Relaxed crystal structures

Sc2O3 (R-3c), no spin, relaxed in r2SCAN:
{"group": "R-3c", "cell": {"a": 5.333, "c": 14.222}, "sites": [["Sc", "12c", 0, 0, 0.1441], ["O", "18e", 0.2992, 0, 0.25]]}

Ti5O8 (P1), relaxed in r2SCAN:
{"group": "P1", "cell": {"a": 5.456, "b": 8.991, "c": 9, "alpha": 68.35, "beta": 85.17, "gamma": 85.14}, "sites": [["Ti", "1a", 0, 0, 0], ["Ti", "1a", 0.0015, 0.2529, 0.2517], ["Ti", "1a", 0.0034, 0.7536, 0.7521], ["Ti", "1a", 0.1068, 0.1745, 0.6474], ["Ti", "1a", 0.1104, 0.9035, 0.4101], ["Ti", "1a", 0.1129, 0.6469, 0.1715], ["Ti", "1a", 0.1181, 0.4065, 0.8994], ["Ti", "1a", 0.4944, 0.2524, 0.7514], ["Ti", "1a", 0.496, 0.7529, 0.2512], ["Ti", "1a", 0.4985, 0.0034, 0.5046], ["Ti", "1a", 0.5003, 0.5056, 0.0002], ["Ti", "1a", 0.6148, 0.9054, 0.9057], ["Ti", "1a", 0.6171, 0.1578, 0.1563], ["Ti", "1a", 0.6255, 0.4183, 0.4078], ["Ti", "1a", 0.6315, 0.6521, 0.6463], ["O", "1a", 0.1427, 0.3463, 0.7205], ["O", "1a", 0.147, 0.8616, 0.206], ["O", "1a", 0.1494, 0.9581, 0.6115], ["O", "1a", 0.1551, 0.454, 0.1086], ["O", "1a", 0.3076, 0.046, 0.858], ["O", "1a", 0.3091, 0.1127, 0.2983], ["O", "1a", 0.3105, 0.6125, 0.7939], ["O", "1a", 0.3321, 0.544, 0.3463], ["O", "1a", 0.4559, 0.7077, 0.0449], ["O", "1a", 0.4605, 0.8002, 0.453], ["O", "1a", 0.4663, 0.2092, 0.5449], ["O", "1a", 0.4666, 0.2996, 0.9533], ["O", "1a", 0.6298, 0.4521, 0.6119], ["O", "1a", 0.6499, 0.8592, 0.7057], ["O", "1a", 0.6507, 0.9561, 0.1087], ["O", "1a", 0.6587, 0.3646, 0.2027], ["O", "1a", 0.7983, 0.6161, 0.2881], ["O", "1a", 0.8054, 0.048, 0.3592], ["O", "1a", 0.8068, 0.1091, 0.797], ["O", "1a", 0.809, 0.5475, 0.8587], ["O", "1a", 0.9518, 0.7205, 0.547], ["O", "1a", 0.9574, 0.2891, 0.4491], ["O", "1a", 0.9635, 0.7935, 0.9576], ["O", "1a", 0.9665, 0.2034, 0.0477]]}

Ti8O9 (C2/m), relaxed in r2SCAN:
{"group": "C2/m", "cell": {"a": 9.958, "b": 8.744, "c": 4.289, "beta": 115.12}, "sites": [["Ti", "4g", 0, 0.3272, 0], ["Ti", "4i", 0.3214, 0, 0.3824], ["Ti", "8j", 0.1685, 0.1519, 0.6405], ["O", "2c", 0, 0, 0.5], ["O", "4h", 0, 0.3326, 0.5], ["O", "4i", 0.3401, 0, 0.9005], ["O", "8j", 0.1705, 0.1701, 0.1447]]}

Ti8O9 (C2/m), no spin, relaxed in r2SCAN:
{"group": "C2/m", "cell": {"a": 9.933, "b": 8.722, "c": 4.286, "beta": 115.56}, "sites": [["Ti", "4g", 0, 0.3312, 0], ["Ti", "4i", 0.3218, 0, 0.3856], ["Ti", "8j", 0.1676, 0.1544, 0.6406], ["O", "2c", 0, 0, 0.5], ["O", "4h", 0, 0.3336, 0.5], ["O", "4i", 0.3368, 0, 0.902], ["O", "8j", 0.1683, 0.17, 0.142]]}
